Relaxed point defects in CsKNa2Li12Si4O16 (I4/m)

Each is one defect in a periodic cell, named by the atoms that it adds and removes. Nearby atoms may have rearranged, and its site needn't be the most stable one. Unless it was free, the lattice is the bulk crystal's, which may come from another functional.

One Si vacancy (Cs3K3Li36Na6O48Si11), relaxed in r2SCAN:
107
Lattice="0 10.9955 0 -10.9955 0 0 16.4933 -16.4933 9.5451" pbc="T T T"
Li -3.193 0.845 0
O -7.403 1.103 0
O -4.865 1.883 0
Si -6.426 2.419 0
Li -10.202 3.129 0
O -1.083 3.649 0
Si -2.369 4.662 0
O -9.412 5.058 0
K -5.768 5.64 0
O -8.486 6.131 0
O -1.788 6.208 0
Li -1.354 8.006 0
Si -4.627 8.649 0
O -6.164 9.22 0
O -3.602 9.924 0
Li -7.795 10.189 0
Cs -10.873 10.884 0
O -6.699 3.277 1.371
O -3.246 4.495 1.372
O -4.455 7.768 1.372
Li -4.199 2.846 1.53
Na -5.534 0.034 1.581
Li 2.744 1.556 1.648
Li -1.213 2.643 1.628
Li -8.128 4.64 1.592
Li -2.905 6.661 1.581
Li -6.669 8.189 1.595
Li -2.709 -1.192 1.657
Na -0.07 5.474 1.658
Li 1.856 -3.074 1.788
O -1.178 -2.289 1.778
O 2.319 -1.222 1.775
O -2.316 1.082 1.775
O 0.974 2.268 1.794
O -7.726 6.615 1.825
O 0.646 -3.733 3.118
Si -0.896 -3.153 3.137
Si 3.142 -0.862 3.139
K -0.003 -0.031 3.144
O 3.635 0.714 3.12
Cs 5.521 -5.508 3.21
O -1.906 -4.442 3.203
Li -4.667 -2.305 3.187
O 4.486 -1.79 3.215
O -3.728 -0.651 3.18
Si -3.165 0.895 3.165
O -4.446 1.917 3.188
Li 4.649 2.351 3.2
Si 0.832 3.131 3.185
O -0.712 3.699 3.193
O 1.854 4.399 3.202
Li -2.344 4.65 3.212
Li 2.273 -4.746 3.38
O -1.029 -2.259 4.51
O 2.251 -1.043 4.507
O -2.255 1.065 4.507
O 1.032 2.24 4.545
Li 1.169 -2.633 4.684
Li -2.679 -1.287 4.694
Na 5.437 -0.017 4.739
Li 2.622 1.187 4.703
Li -1.252 2.667 4.748
Na -0.061 -5.515 4.806
Li 8.119 -4.31 4.842
Li 4.246 -2.83 4.797
Li 6.667 -8.131 4.861
Li 2.819 -6.784 4.852
O 4.469 -7.757 5.035
O 7.749 -6.541 5.038
O 3.243 -4.432 5.038
O 6.53 -3.257 5
Li 7.771 -10.243 6.165
O 3.591 -9.94 6.342
O 9.984 -7.288 6.33
Li 10.146 -3.147 6.345
O 7.352 -1.099 6.343
Li 3.154 -0.848 6.333
Cs 0.024 -0.01 6.335
O 6.143 -9.231 6.427
Si 4.602 -8.651 6.408
Li 0.831 -7.803 6.358
Si 8.64 -6.359 6.406
O 1.769 -6.149 6.365
K 5.494 -5.529 6.401
O 9.133 -4.784 6.425
Si 2.333 -4.603 6.38
O 1.052 -3.58 6.357
Si 6.33 -2.367 6.36
O 4.786 -1.799 6.352
O 8.768 -9.879 7.72
Li 7.354 -8.571 7.757
O 4.32 -7.787 7.767
O 7.817 -6.719 7.77
O 3.181 -4.415 7.77
O 6.472 -3.23 7.751
Na 5.428 -11.019 7.887
Li 2.789 -6.69 7.888
Li 8.242 -3.941 7.898
Li 4.284 -2.855 7.917
Li 12.295 -13.647 8.015
Li 8.366 -11.853 7.953
Li 13.588 -9.832 7.964
Li 9.824 -8.305 7.95
Na 10.959 -5.464 7.964
O 9.795 -13.216 8.175
O 13.247 -11.999 8.173
O 12.038 -8.725 8.174
